Relaxed point defects in SnPCs (P63mc)

Each is one defect in a periodic cell, named by the atoms that it adds and removes. Nearby atoms may have rearranged, and its site needn't be the most stable one. Unless it was free, the lattice is the bulk crystal's, which may come from another functional.

One P vacancy (Cs18P17Sn18, charge -3), loosely relaxed in r2SCAN:
53
Lattice="12.2895 0 0 6.1448 10.643 0 0 0 13.9715" pbc="T T T"
Sn 4.031 0.018 0.005
Sn 6.158 3.481 0.036
Sn 12.287 7.145 0.013
Sn 8.206 7.167 0.007
Sn 8.109 0.036 0.067
Sn 11.507 2.974 0.48
P 10.283 5.799 0.951
P 3.992 2.418 1.133
P 6.128 5.937 1.178
P 14.36 5.98 1.205
P 8.1 9.527 1.183
P 12.213 9.469 1.248
P 16.362 9.472 1.21
P 8.004 2.258 1.34
Cs 1.617 1.464 3.224
Cs 8.318 4.696 3.492
Cs 10.14 8.193 3.548
Cs 10.15 1.194 3.632
Cs 5.896 1.169 3.748
Cs 4.142 4.726 3.686
Cs 12.296 4.887 3.653
Cs 6.169 8.301 3.713
Cs 14.318 8.361 3.71
Sn 0.024 0.018 6.949
Sn 2.048 3.54 6.949
Sn 8.183 0.067 6.966
Sn 6.196 3.566 7.025
Sn 10.219 3.59 6.993
Sn 8.217 7.047 7.026
Sn 12.25 7.122 6.97
Sn 16.384 7.105 6.955
Sn 10.262 10.572 7.012
P 2.083 1.174 8.206
P 10.26 1.202 8.207
P 4.09 4.744 8.206
P 12.289 4.749 8.21
P 6.14 8.291 8.206
P 14.328 8.317 8.165
P 6.157 1.198 8.278
P 8.211 4.731 8.347
P 10.24 8.208 8.326
Cs 12.381 2.318 10.698
Cs 14.29 5.98 10.727
Cs 4.097 2.376 10.838
Cs 8.188 9.427 10.795
Cs 12.265 9.447 10.813
Cs 16.322 9.467 10.779
Cs 6.088 5.911 10.871
Cs 8.337 2.352 10.989
Cs 10.275 5.616 11.217
Sn 14.323 3.739 13.795
Sn 12.204 0.022 13.88
Sn 16.358 7.159 13.95

One P vacancy (Cs18P17Sn18, charge +1), relaxed in r2SCAN:
53
Lattice="12.2895 0 0 6.1448 10.643 0 0 0 13.9715" pbc="T T T"
Sn 6.122 3.569 0.01
Sn 4.114 7.095 0.021
P 8.235 2.382 1.243
P 10.224 5.893 1.223
P 8.167 9.45 1.245
P 12.287 9.468 1.199
P 4.05 2.371 1.268
P 6.136 5.908 1.257
P 14.32 5.878 1.254
P 16.41 9.493 1.273
Cs 10.259 8.285 3.73
Cs 2.029 1.178 3.814
Cs 6.167 1.183 3.756
Cs 4.115 4.745 3.811
Cs 12.279 4.708 3.796
Cs 8.187 4.755 3.796
Cs 6.157 8.253 3.803
Cs 14.345 8.285 3.753
Cs 10.27 1.209 3.856
Sn 4.105 0.001 6.953
Sn 8.208 0.002 6.957
Sn 6.159 3.549 6.959
Sn 10.244 3.567 6.99
Sn 14.336 3.556 6.975
Sn 8.21 7.109 6.964
Sn 12.293 7.101 6.965
Sn 16.386 7.111 6.963
Sn 6.153 10.641 6.991
P 2.059 1.189 8.19
P 6.158 1.176 8.171
P 10.25 1.195 8.196
P 4.104 4.736 8.176
P 8.195 4.746 8.197
P 12.295 4.738 8.207
P 6.154 8.278 8.198
P 10.257 8.293 8.192
P 14.333 8.291 8.186
Cs 4.104 2.331 10.677
Cs 8.17 2.34 10.695
Cs 6.13 5.895 10.714
Cs 10.234 5.918 10.711
Cs 14.339 5.917 10.697
Cs 8.206 9.442 10.702
Cs 16.36 9.446 10.686
Cs 12.293 2.349 10.77
Cs 12.287 9.45 10.759
Sn 4.064 0.014 13.966
Sn 8.22 0.014 13.968
Sn 2.154 3.608 13.955
Sn 10.147 3.602 13.959
Sn 8.157 7.084 13.97
Sn 12.285 7.073 13.963
Sn 6.142 10.5 13.967

One P vacancy (Cs18P17Sn18, charge -1, atomic moments summing to 0.8 μB), relaxed in r2SCAN:
53
Lattice="12.2895 0 0 6.1448 10.643 0 0 0 13.9715" pbc="T T T"
Sn 6.173 3.515 0.001
Sn 14.327 10.635 0.019
Sn 12.24 0.187 0.167
Sn 10.407 3.381 0.203
P 10.21 5.885 1.134
P 4.116 2.366 1.225
P 6.135 5.91 1.19
P 14.347 5.923 1.216
P 8.158 9.449 1.163
P 12.265 9.444 1.216
P 16.363 9.465 1.246
P 8.189 2.329 1.259
Cs 1.954 1.227 3.592
Cs 12.28 4.656 3.598
Cs 6.141 1.163 3.744
Cs 10.281 1.197 3.73
Cs 4.117 4.735 3.73
Cs 8.22 4.731 3.68
Cs 10.218 8.249 3.662
Cs 6.167 8.277 3.694
Cs 14.335 8.275 3.728
Sn 0.015 0.005 6.983
Sn 8.219 0.015 6.967
Sn 6.162 3.563 6.973
Sn 10.247 3.573 6.989
Sn 14.316 3.553 6.957
Sn 8.199 7.1 6.991
Sn 12.279 7.096 6.97
Sn 16.395 7.115 6.972
Sn 10.225 10.642 6.958
P 2.054 1.193 8.215
P 6.153 1.185 8.186
P 10.259 1.2 8.216
P 4.087 4.736 8.182
P 8.197 4.741 8.237
P 12.288 4.745 8.231
P 6.15 8.288 8.226
P 10.241 8.285 8.23
P 14.339 8.294 8.198
Cs 4.107 2.349 10.741
Cs 8.221 2.353 10.795
Cs 12.316 2.366 10.813
Cs 6.097 5.886 10.778
Cs 14.33 5.92 10.754
Cs 8.152 9.468 10.818
Cs 12.286 9.455 10.762
Cs 16.395 9.478 10.795
Cs 10.218 5.86 10.861
Sn 2.151 3.599 13.937
Sn 8.176 7.104 13.923
Sn 4.074 0.001 13.969
Sn 12.281 7.078 13.962
Sn 16.371 7.128 13.966

One P vacancy (Cs18P17Sn18, charge -2, atomic moments summing to 0.4 μB), relaxed in r2SCAN:
53
Lattice="12.2895 0 0 6.1448 10.643 0 0 0 13.9715" pbc="T T T"
Sn 14.304 10.617 0
Sn 12.231 0.198 0.188
Sn 10.592 3.274 0.427
P 10.194 5.911 1.053
P 8.183 2.299 1.227
P 4.122 2.37 1.187
P 6.136 5.912 1.194
P 14.336 5.895 1.184
P 12.27 9.441 1.224
P 16.357 9.431 1.194
P 8.161 9.462 1.176
Cs 1.856 1.29 3.488
Cs 8.288 4.697 3.602
Cs 12.257 4.762 3.623
Cs 10.214 8.246 3.64
Cs 6.123 1.174 3.722
Cs 10.263 1.157 3.681
Cs 4.119 4.729 3.719
Cs 6.163 8.307 3.672
Cs 14.347 8.257 3.687
Sn 0.015 0.009 6.975
Sn 8.207 0.012 6.979
Sn 6.175 3.566 6.978
Sn 10.24 3.573 6.987
Sn 14.307 3.564 6.952
Sn 8.2 7.089 6.994
Sn 12.279 7.117 6.986
Sn 16.393 7.121 6.963
Sn 10.231 10.641 6.972
P 2.054 1.203 8.212
P 6.154 1.197 8.216
P 10.255 1.194 8.215
P 4.084 4.739 8.178
P 12.278 4.752 8.238
P 6.149 8.293 8.222
P 14.349 8.292 8.219
P 8.203 4.737 8.263
P 10.229 8.279 8.258
Cs 12.302 2.342 10.794
Cs 4.105 2.352 10.763
Cs 6.089 5.893 10.764
Cs 14.319 5.921 10.776
Cs 8.146 9.489 10.835
Cs 12.283 9.455 10.759
Cs 8.27 2.365 10.873
Cs 16.416 9.488 10.855
Cs 10.207 5.82 10.985
Sn 2.121 3.58 13.929
Sn 12.27 7.097 13.946
Sn 16.373 7.102 13.936
Sn 8.153 7.159 13.903
Sn 6.195 3.52 13.95
Sn 10.225 10.622 13.964

One Sn vacancy (Cs18P18Sn17, charge -2), loosely relaxed in r2SCAN:
53
Lattice="12.2895 0 0 6.1448 10.643 0 0 0 13.9715" pbc="T T T"
Sn 10.287 3.576 0.001
Sn 12.281 7.087 0.053
P 12.298 2.359 1.026
P 16.346 9.441 1.031
P 8.188 9.474 0.98
P 4.104 2.365 1.163
P 8.184 2.356 1.172
P 6.141 5.919 1.164
P 10.232 5.909 1.25
P 14.327 5.899 1.262
P 12.273 9.451 1.268
Cs 10.326 1.139 3.474
Cs 2.023 1.153 3.489
Cs 6.169 8.369 3.459
Cs 10.158 8.312 3.648
Cs 6.167 1.183 3.731
Cs 12.295 4.649 3.665
Cs 4.126 4.732 3.721
Cs 8.198 4.726 3.72
Cs 14.416 8.312 3.668
Sn 4.068 0.027 7.008
Sn 8.228 0.027 7.011
Sn 12.291 0.02 7.013
Sn 2.045 3.532 7.008
Sn 10.246 3.528 7.013
Sn 6.148 3.56 7.005
Sn 4.126 7.131 7.005
Sn 8.165 7.128 7.006
Sn 12.29 7.106 7.019
P 6.146 1.195 8.243
P 4.098 4.746 8.238
P 8.194 4.747 8.244
P 2.037 1.191 8.3
P 10.258 1.189 8.306
P 12.29 4.713 8.27
P 6.147 8.313 8.298
P 10.218 8.303 8.259
P 14.365 8.304 8.262
Cs 4.09 2.366 10.835
Cs 8.176 2.359 10.835
Cs 6.13 5.904 10.825
Cs 10.239 5.905 10.79
Cs 14.317 5.906 10.779
Cs 12.282 9.435 10.772
Cs 8.137 9.481 10.937
Cs 16.42 9.482 10.944
Cs 12.282 2.288 10.97
Sn 6.147 3.552 13.937
Sn 8.246 7.114 13.944
Sn 10.265 10.581 13.946
Sn 14.29 3.586 13.958
Sn 16.314 7.105 13.959
Sn 14.303 10.574 13.96

One Sn vacancy (Cs18P18Sn17, charge -1, atomic moments summing to 0.5 μB), loosely relaxed in r2SCAN:
53
Lattice="12.2895 0 0 6.1448 10.643 0 0 0 13.9715" pbc="T T T"
Sn 12.285 7.089 0.02
P 12.288 2.391 1.086
P 8.22 9.446 1.076
P 4.094 2.361 1.179
P 8.193 2.376 1.203
P 6.153 5.916 1.197
P 10.251 5.921 1.245
P 14.341 5.912 1.223
P 16.213 9.361 1.16
P 12.29 9.463 1.217
Cs 2.032 1.166 3.566
Cs 10.325 1.169 3.554
Cs 6.183 8.352 3.551
Cs 6.159 1.187 3.738
Cs 4.12 4.726 3.731
Cs 8.219 4.741 3.745
Cs 12.309 4.68 3.699
Cs 10.212 8.309 3.706
Cs 14.323 8.264 3.829
Sn 4.073 0.027 6.998
Sn 8.226 0.035 6.998
Sn 12.293 0.019 7
Sn 2.049 3.535 6.997
Sn 10.254 3.527 6.995
Sn 6.151 3.559 6.986
Sn 4.133 7.123 6.992
Sn 8.172 7.13 6.993
Sn 12.275 7.092 7.011
P 6.149 1.197 8.224
P 4.104 4.745 8.218
P 8.201 4.746 8.212
P 10.222 8.301 8.243
P 14.354 8.297 8.22
P 2.039 1.192 8.279
P 10.257 1.193 8.281
P 12.29 4.712 8.253
P 6.151 8.307 8.274
Cs 14.325 5.898 10.749
Cs 12.279 9.445 10.748
Cs 4.098 2.37 10.799
Cs 8.176 2.383 10.795
Cs 6.15 5.89 10.787
Cs 10.231 5.898 10.769
Cs 16.382 9.454 10.821
Cs 12.275 2.315 10.913
Cs 8.153 9.466 10.88
Sn 16.358 7.064 13.943
Sn 10.233 10.605 13.937
Sn 14.3 10.641 13.945
Sn 6.143 3.549 13.955
Sn 10.288 3.588 13.969
Sn 14.292 3.56 13.95
Sn 8.251 7.112 13.959

One interstitial P atom (Cs18P19Sn18, charge +1), loosely relaxed in r2SCAN:
55
Lattice="12.2895 0 0 6.1448 10.643 0 0 0 13.9715" pbc="T T T"
Sn 10.279 3.514 0.011
Sn 8.243 7.001 0.014
Sn 12.325 7.09 0.011
Sn 16.38 7.342 0.086
Sn 6.043 10.423 0.059
Sn 14.348 10.63 0.071
P 12.32 2.13 1.24
P 3.753 2.236 1.159
P 6.129 5.884 1.196
P 8.198 2.38 1.281
P 10.305 5.846 1.259
P 14.406 6.059 1.317
P 8.183 9.337 1.263
P 12.304 9.432 1.292
P 16.321 9.518 1.472
Cs 6.073 1.209 3.76
Cs 4.095 4.69 3.825
Cs 12.349 4.66 3.774
Cs 8.206 4.775 3.791
Cs 6.144 8.209 3.82
Cs 10.252 8.218 3.79
Cs 2.016 1.03 3.941
Cs 10.237 1.26 3.926
Cs 14.282 8.297 3.954
Sn 8.167 0.067 6.969
Sn 14.312 3.515 6.992
Sn 6.141 3.553 6.999
Sn 10.198 3.59 7.014
Sn 4.105 7.062 6.978
Sn 8.179 7.09 7.02
Sn 12.224 7.064 6.994
Sn 10.249 10.604 7.007
Sn 18.401 10.595 7.02
P 14.313 8.31 8.102
P 2.03 1.143 8.202
P 6.133 1.188 8.223
P 10.229 1.21 8.207
P 4.071 4.703 8.211
P 12.267 4.705 8.227
P 8.152 4.743 8.271
P 6.119 8.242 8.252
P 10.222 8.266 8.267
Cs 14.264 6.043 10.516
Cs 4.069 2.241 10.714
Cs 8.196 2.327 10.741
Cs 12.306 9.445 10.726
Cs 16.32 9.466 10.659
Cs 12.317 2.339 10.787
Cs 6.01 5.888 10.84
Cs 10.217 5.875 10.763
Cs 8.12 9.422 10.791
Sn 3.006 4.376 13.614
Sn 6.216 3.577 13.923
P 1.827 2.113 13.95
Sn 10.231 10.441 13.957

One interstitial P atom (Cs18P19Sn18, charge +3), loosely relaxed in r2SCAN:
55
Lattice="12.2895 0 0 6.1448 10.643 0 0 0 13.9715" pbc="T T T"
P 4.08 2.346 1.118
P 8.216 2.359 1.13
P 12.247 2.357 1.126
P 6.171 5.918 1.118
P 14.304 5.923 1.116
P 8.178 9.404 1.114
P 12.287 9.406 1.124
P 16.379 9.445 1.13
P 10.241 5.883 1.335
Cs 1.961 1.099 3.509
Cs 6.24 1.115 3.514
Cs 4.116 4.86 3.494
Cs 10.251 1.138 3.636
Cs 6.127 8.285 3.631
Cs 14.382 8.291 3.641
Cs 8.125 4.677 3.749
Cs 12.403 4.675 3.738
Cs 10.255 8.356 3.719
P 4.094 2.397 5.844
Sn 10.263 3.425 6.811
Sn 8.098 7.183 6.809
Sn 12.394 7.165 6.817
Sn 8.206 0.002 6.985
Sn 16.389 7.119 6.994
Sn 18.424 10.641 6.977
Sn 4.105 0.255 7.41
Sn 2.269 3.448 7.435
Sn 5.956 3.463 7.411
P 8.184 4.732 7.938
P 12.341 4.71 7.953
P 10.244 8.336 7.953
P 10.245 1.189 8.192
P 6.149 8.286 8.196
P 14.332 8.283 8.208
P 1.952 1.13 8.479
P 6.256 1.14 8.487
P 4.107 4.876 8.511
Cs 10.247 5.905 10.505
Cs 16.38 9.448 10.705
Cs 8.283 2.419 10.878
Cs 12.182 2.418 10.878
Cs 6.26 5.951 10.882
Cs 14.226 5.953 10.884
Cs 8.188 9.345 10.88
Cs 12.274 9.348 10.872
Cs 4.088 2.356 11.016
Sn 6.161 3.543 13.941
Sn 14.296 3.547 13.935
Sn 16.383 7.094 13.899
Sn 10.234 10.591 13.929
Sn 14.337 10.621 13.903
Sn 18.416 10.623 13.898
Sn 10.227 3.634 13.951
Sn 8.285 7.018 13.953
Sn 12.19 7.029 13.95

One interstitial P atom (Cs18P19Sn18, charge -1), loosely relaxed in r2SCAN:
55
Lattice="12.2895 0 0 6.1448 10.643 0 0 0 13.9715" pbc="T T T"
Sn 3.989 0.212 0.042
Sn 8.228 7.116 0.011
Sn 12.322 7.11 0.034
Sn 6.366 3.457 0.116
Sn 16.341 7.225 0.118
Sn 18.224 10.457 0.062
Sn 14.37 10.632 0.143
P 12.282 2.235 0.981
P 6.184 5.932 1.202
P 10.264 5.881 1.2
P 8.143 9.492 1.214
P 12.265 9.477 1.248
P 14.372 5.971 1.326
P 8.338 2.336 1.417
P 4.389 2.415 1.464
P 16.295 9.428 1.517
Cs 2.102 1.234 3.694
Cs 12.271 4.645 3.656
Cs 10.202 8.274 3.67
Cs 4.162 4.833 3.845
Cs 8.179 4.78 3.763
Cs 6.208 8.243 3.789
Cs 6.254 1.114 3.89
Cs 10.399 1.206 3.863
Cs 14.21 8.217 3.879
Sn 6.075 3.556 7.028
Sn 10.111 3.581 6.988
Sn 14.258 3.569 6.955
Sn 12.139 7.119 7.007
Sn 16.324 7.117 7.049
Sn 6.1 10.555 6.99
Sn 10.153 10.596 6.984
Sn 14.219 10.564 6.977
Sn 8.125 7.097 7.067
P 10.123 1.131 8.093
P 1.964 1.183 8.17
P 6.049 1.154 8.213
P 4.007 4.736 8.239
P 12.187 4.744 8.183
P 8.099 4.731 8.31
P 14.215 8.24 8.261
P 6.085 8.255 8.332
P 10.139 8.3 8.328
Cs 11.978 2.312 10.455
Cs 3.937 2.308 10.699
Cs 8.105 2.274 10.723
Cs 16.248 9.441 10.715
Cs 14.168 5.819 10.821
Cs 10.17 5.897 10.838
Cs 12.205 9.482 10.911
Cs 5.968 5.837 11.011
Cs 8.072 9.601 10.956
P 1.37 2.371 13.28
Sn 10.195 3.467 13.941
Sn 3.112 4.058 13.86

One interstitial P atom (Cs18P19Sn18, charge -3), relaxed in r2SCAN:
55
Lattice="12.2895 0 0 6.1448 10.643 0 0 0 13.9715" pbc="T T T"
Sn 18.393 10.63 0.009
P 4.083 2.355 1.183
P 8.202 2.384 1.17
P 12.261 2.389 1.181
P 6.158 5.917 1.168
P 10.232 5.927 1.225
P 14.319 5.927 1.171
P 8.186 9.444 1.185
P 12.283 9.445 1.176
P 16.378 9.471 1.332
Cs 4.104 4.935 3.629
Cs 1.789 1.067 3.722
Cs 6.403 1.069 3.708
Cs 8.188 4.733 3.812
Cs 12.315 4.737 3.811
Cs 10.245 8.329 3.825
Cs 10.241 1.276 3.9
Cs 6.204 8.232 3.864
Cs 14.286 8.241 3.86
P 4.097 2.336 5.395
Sn 4.128 0.069 6.822
Sn 2.163 3.499 6.791
Sn 6.064 3.474 6.801
Sn 4.105 7.075 6.98
Sn 6.157 10.635 7.004
Sn 14.346 10.635 7.003
Sn 10.246 3.691 7.144
Sn 8.296 7.032 7.136
Sn 12.201 7.034 7.137
P 2.053 1.159 8.161
P 6.172 1.164 8.178
P 10.252 1.194 8.202
P 4.121 4.73 8.154
P 6.149 8.266 8.208
P 14.344 8.258 8.213
P 8.24 4.765 8.427
P 12.257 4.754 8.424
P 10.239 8.242 8.404
Cs 4.089 2.334 10.594
Cs 8.203 2.33 10.709
Cs 12.279 2.316 10.695
Cs 6.112 5.911 10.718
Cs 14.373 5.899 10.701
Cs 8.16 9.436 10.704
Cs 12.309 9.436 10.705
Cs 16.378 9.443 10.654
Cs 10.233 5.923 10.841
Sn 4.085 0.003 13.909
Sn 2.048 3.538 13.907
Sn 6.125 3.535 13.904
Sn 10.234 3.571 13.913
Sn 8.202 7.095 13.92
Sn 12.272 7.091 13.919
Sn 16.381 7.151 13.966
Sn 14.372 10.624 13.968

One interstitial P atom (Cs18P19Sn18, charge -2, atomic moments summing to 0.5 μB), relaxed in r2SCAN:
55
Lattice="12.2895 0 0 6.1448 10.643 0 0 0 13.9715" pbc="T T T"
Sn 18.402 10.633 0.012
P 6.165 5.934 1.143
P 14.276 5.94 1.104
P 12.274 9.403 1.125
P 4.104 2.372 1.155
P 8.216 2.365 1.167
P 12.28 2.368 1.223
P 8.185 9.462 1.219
P 10.179 5.883 1.281
P 16.372 9.456 1.301
Cs 4.04 4.996 3.5
Cs 6.359 1 3.581
Cs 2 1.163 3.75
Cs 10.266 1.234 3.843
Cs 12.325 4.739 3.804
Cs 6.2 8.262 3.821
Cs 10.255 8.283 3.797
Cs 8.023 4.634 3.933
Cs 14.285 8.246 3.858
P 4.315 2.52 5.472
Sn 2.2 3.551 6.843
Sn 4.175 0.079 6.859
Sn 0.034 0.002 6.962
Sn 8.17 0.01 7.006
Sn 4.105 7.045 7.004
Sn 6.027 3.468 7.097
Sn 10.294 3.632 7.058
Sn 12.198 7.037 7.099
Sn 8.282 7.098 7.053
P 2.086 1.182 8.126
P 10.262 1.185 8.171
P 6.159 8.279 8.181
P 14.328 8.259 8.191
P 6.17 1.107 8.325
P 4.066 4.775 8.333
P 8.248 4.759 8.266
P 12.241 4.741 8.372
P 10.226 8.251 8.352
Cs 16.374 9.436 10.624
Cs 4.061 2.32 10.708
Cs 8.249 2.345 10.711
Cs 12.299 2.305 10.663
Cs 6.17 5.938 10.736
Cs 8.16 9.459 10.687
Cs 10.166 5.887 10.79
Cs 14.264 5.93 10.777
Cs 12.282 9.36 10.769
Sn 6.163 3.547 13.9
Sn 14.317 3.523 13.908
Sn 10.257 3.556 13.94
Sn 12.174 7.04 13.915
Sn 8.218 7.114 13.939
Sn 16.377 7.155 13.932
Sn 10.213 10.639 13.914
Sn 14.371 10.61 13.943

One interstitial Cs atom (Cs19P18Sn18, charge +1), loosely relaxed in r2SCAN:
55
Lattice="12.2895 0 0 6.1448 10.643 0 0 0 13.9715" pbc="T T T"
Sn 6.133 3.536 0.014
Sn 10.201 3.544 0.024
Sn 8.17 7.078 0.024
Sn 12.339 7.131 0.138
Sn 16.317 7.13 0.132
Sn 14.328 10.576 0.13
Sn 14.306 3.839 0.197
Sn 10.482 10.459 0.209
Sn 18.192 10.503 0.193
P 4.089 2.353 1.223
P 12.254 2.374 1.232
P 8.182 9.427 1.249
P 8.165 2.346 1.268
P 6.111 5.903 1.258
P 10.241 5.917 1.254
P 14.332 6.026 1.513
P 12.394 9.403 1.524
P 16.28 9.409 1.496
Cs 2.044 1.179 3.707
Cs 8.202 4.735 3.705
Cs 6.129 1.243 3.872
Cs 10.262 1.246 3.854
Cs 4.139 4.675 3.853
Cs 12.259 4.698 3.862
Cs 6.204 8.262 3.851
Cs 10.201 8.267 3.869
Cs 14.362 8.286 4.018
Sn 8.209 0.003 6.943
Sn 12.316 7.11 6.945
Sn 16.388 7.108 6.936
Sn 0.074 0.051 7.022
Sn 4.028 0.051 7.023
Sn 2.052 3.476 7.032
Sn 6.222 3.608 7.013
Sn 10.174 3.612 7.03
Sn 8.206 7.008 7.016
P 6.183 1.179 8.139
P 6.127 8.266 8.144
P 10.226 1.18 8.158
P 4.106 4.781 8.153
P 12.288 4.787 8.168
P 10.282 8.255 8.151
P 14.354 8.294 8.174
P 8.194 4.742 8.4
P 2.056 1.196 8.462
Cs 4.512 2.603 10.468
Cs 11.888 2.594 10.51
Cs 8.186 8.977 10.477
Cs 14.332 5.925 10.703
Cs 12.297 9.44 10.691
Cs 16.382 9.442 10.699
Cs 8.185 2.257 10.854
Cs 6.056 5.95 10.883
Cs 10.314 5.958 10.911
Cs 2.071 1.172 12.332

One interstitial Sn atom (Cs18P18Sn19, charge +2), relaxed in r2SCAN:
55
Lattice="12.2895 0 0 6.1448 10.643 0 0 0 13.9715" pbc="T T T"
Sn 14.308 4.009 0.077
Sn 12.324 7.13 0.067
Sn 16.355 7.116 0.059
Sn 10.63 10.381 0.08
Sn 18.026 10.409 0.064
Sn 14.33 10.629 0.058
P 4.013 2.317 1.164
P 12.32 2.313 1.154
P 8.175 2.389 1.225
P 6.14 5.905 1.226
P 10.251 5.928 1.238
P 8.168 9.515 1.161
P 14.35 6.097 1.48
P 12.469 9.397 1.49
P 16.184 9.365 1.47
Cs 10.234 1.237 3.836
Cs 4.158 4.704 3.837
Cs 12.257 4.699 3.836
Cs 8.215 4.751 3.788
Cs 6.186 8.264 3.829
Cs 10.203 8.275 3.839
Cs 2.043 1.189 3.882
Cs 6.157 1.257 3.856
Cs 14.331 8.27 4.177
Sn 4.112 0.001 6.979
Sn 8.204 0.065 6.964
Sn 6.178 3.572 7
Sn 10.234 3.562 7.003
Sn 14.347 3.566 6.981
Sn 4.161 7.061 6.963
Sn 8.202 7.08 6.995
Sn 12.241 7.064 6.964
Sn 18.428 10.64 6.982
P 14.345 8.277 8.087
P 2.052 1.188 8.184
P 6.16 1.196 8.197
P 10.245 1.191 8.21
P 4.113 4.733 8.208
P 12.292 4.732 8.21
P 6.157 8.272 8.201
P 10.242 8.28 8.203
P 8.207 4.739 8.254
Cs 4.133 2.359 10.645
Cs 14.338 5.945 10.617
Cs 12.336 9.415 10.602
Cs 16.334 9.402 10.604
Cs 8.186 2.324 10.734
Cs 12.237 2.375 10.667
Cs 6.122 5.905 10.735
Cs 10.271 5.92 10.728
Cs 8.177 9.394 10.654
Sn 2.051 1.175 13.507
Sn 6.136 3.553 13.923
Sn 10.205 3.577 13.923
Sn 8.192 7.062 13.923

One interstitial Sn atom (Cs18P18Sn19, charge +1, atomic moments summing to 0.4 μB), loosely relaxed in r2SCAN:
55
Lattice="12.2895 0 0 6.1448 10.643 0 0 0 13.9715" pbc="T T T"
Sn 14.274 4.018 0.094
Sn 12.345 7.143 0.087
Sn 16.366 7.143 0.077
Sn 10.622 10.305 0.119
Sn 14.364 10.62 0.058
P 12.346 2.329 1.128
P 8.196 9.535 1.131
P 3.997 2.31 1.151
P 8.192 2.386 1.211
P 6.146 5.913 1.22
P 10.256 5.931 1.203
P 14.363 6.116 1.496
P 12.51 9.401 1.503
P 16.178 9.372 1.48
Cs 2.049 1.179 3.835
Cs 10.249 1.243 3.793
Cs 6.154 1.258 3.811
Cs 4.157 4.695 3.802
Cs 12.262 4.695 3.785
Cs 8.225 4.754 3.753
Cs 6.198 8.274 3.773
Cs 10.21 8.276 3.786
Cs 14.34 8.28 4.167
Sn 4.113 0.003 6.985
Sn 12.285 0 6.984
Sn 8.201 0.076 6.968
Sn 6.178 3.573 7.011
Sn 10.236 3.569 7.009
Sn 14.343 3.566 6.988
Sn 4.163 7.058 6.964
Sn 8.206 7.083 7
Sn 12.235 7.063 6.965
P 14.342 8.279 8.092
P 2.052 1.189 8.195
P 6.158 1.198 8.218
P 10.245 1.198 8.218
P 4.111 4.734 8.224
P 12.291 4.736 8.227
P 6.159 8.272 8.208
P 10.243 8.281 8.217
P 8.208 4.744 8.272
Cs 12.334 9.421 10.638
Cs 16.324 9.403 10.604
Cs 4.12 2.356 10.704
Cs 12.235 2.376 10.712
Cs 14.34 5.951 10.652
Cs 8.172 9.395 10.687
Cs 8.196 2.316 10.771
Cs 6.11 5.917 10.768
Cs 10.277 5.93 10.774
Sn 2.007 1.132 13.534
Sn 6.127 3.543 13.932
Sn 10.229 3.548 13.909
Sn 8.177 7.099 13.919
Sn 17.9 10.349 13.901

P in place of one Cs atom (Cs17P19Sn18, charge +2), loosely relaxed in r2SCAN:
54
Lattice="12.2895 0 0 6.1448 10.643 0 0 0 13.9715" pbc="T T T"
Sn 12.285 0.058 0.04
Sn 10.209 10.642 0.043
Sn 14.355 10.623 0.045
Sn 10.313 3.487 0.059
Sn 14.276 3.496 0.06
Sn 12.285 7.079 0.059
P 6.126 5.894 1.098
P 8.196 2.354 1.219
P 10.221 5.894 1.21
P 14.332 5.893 1.24
P 12.279 9.459 1.221
P 4.087 2.355 1.255
P 8.175 9.452 1.259
P 16.395 9.454 1.26
P 12.292 2.348 1.387
Cs 6.166 1.175 3.72
Cs 4.177 4.77 3.696
Cs 8.141 4.762 3.677
Cs 6.161 8.19 3.684
Cs 10.27 8.278 3.713
Cs 14.356 8.284 3.709
Cs 2.124 1.145 3.806
Cs 10.189 1.156 3.801
Cs 12.285 4.811 3.792
Sn 10.103 3.642 6.889
Sn 2.154 3.662 6.862
Sn 6.131 10.476 6.86
Sn 6.149 3.512 7.05
Sn 8.279 7.12 7.027
Sn 16.331 7.129 7.025
Sn 12.327 7.588 7.019
Sn 10.605 10.478 7.067
Sn 14.006 10.47 7.057
P 1.799 1.325 8.09
P 10.49 1.311 8.133
P 12.284 4.415 8.192
P 4.085 4.74 8.222
P 6.162 8.26 8.2
P 8.189 4.748 8.256
P 10.247 8.289 8.446
P 6.158 1.235 8.458
P 14.379 8.292 8.455
P 12.301 2.339 8.945
Cs 3.83 2.341 10.818
Cs 8.432 2.35 10.847
Cs 14.197 5.722 10.847
Cs 6.113 5.891 10.828
Cs 8.085 9.663 10.805
Cs 16.493 9.651 10.821
Cs 10.336 5.73 10.858
Cs 12.289 9.47 10.958
Sn 6.128 3.484 13.965
Sn 8.204 7.128 13.962
Sn 16.33 7.125 13.961

P in place of one Cs atom (Cs17P19Sn18, charge -2), relaxed in r2SCAN:
54
Lattice="12.2895 0 0 6.1448 10.643 0 0 0 13.9715" pbc="T T T"
Sn 4.077 0.006 0.049
Sn 12.273 0.035 0.005
Sn 6.118 3.536 0.009
Sn 10.235 3.527 0.012
Sn 12.273 7.068 0.046
Sn 14.285 10.63 0.034
Sn 14.305 3.522 0.059
P 6.159 5.928 1.2
P 16.352 9.443 1.229
P 4.104 2.363 1.302
P 8.154 2.352 1.266
P 12.268 2.364 1.317
P 10.233 5.909 1.29
P 14.334 5.91 1.288
P 12.258 9.44 1.28
P 8.188 9.461 1.272
Cs 10.244 1.176 3.727
Cs 4.174 4.778 3.74
Cs 6.142 8.299 3.739
Cs 2.098 1.178 3.796
Cs 6.202 1.151 3.836
Cs 8.191 4.735 3.757
Cs 12.317 4.793 3.818
Cs 10.22 8.272 3.783
Cs 14.363 8.339 3.798
Sn 0.062 0.031 6.898
Sn 2.136 3.591 6.862
Sn 10.278 3.598 6.879
Sn 12.293 7.25 6.911
Sn 10.332 10.608 6.922
Sn 6.165 3.537 6.997
Sn 8.176 7.115 6.957
Sn 16.376 7.147 7.001
Sn 8.339 0.105 7.249
P 2.126 1.209 8.02
P 12.339 4.821 7.953
P 8.227 4.732 8.156
P 4.131 4.765 8.203
P 6.143 8.333 8.177
P 10.201 8.277 8.226
P 6.133 1.198 8.276
P 14.335 8.292 8.282
P 10.653 1.436 8.388
P 11.465 1.885 10.262
Cs 3.832 2.348 10.716
Cs 10.415 5.475 10.678
Cs 14.18 5.657 10.688
Cs 6.215 5.941 10.717
Cs 7.921 9.793 10.715
Cs 8.172 2.316 10.826
Cs 12.177 9.387 10.783
Cs 16.336 9.463 10.858
Sn 8.243 7.118 13.956
Sn 16.356 7.069 13.962
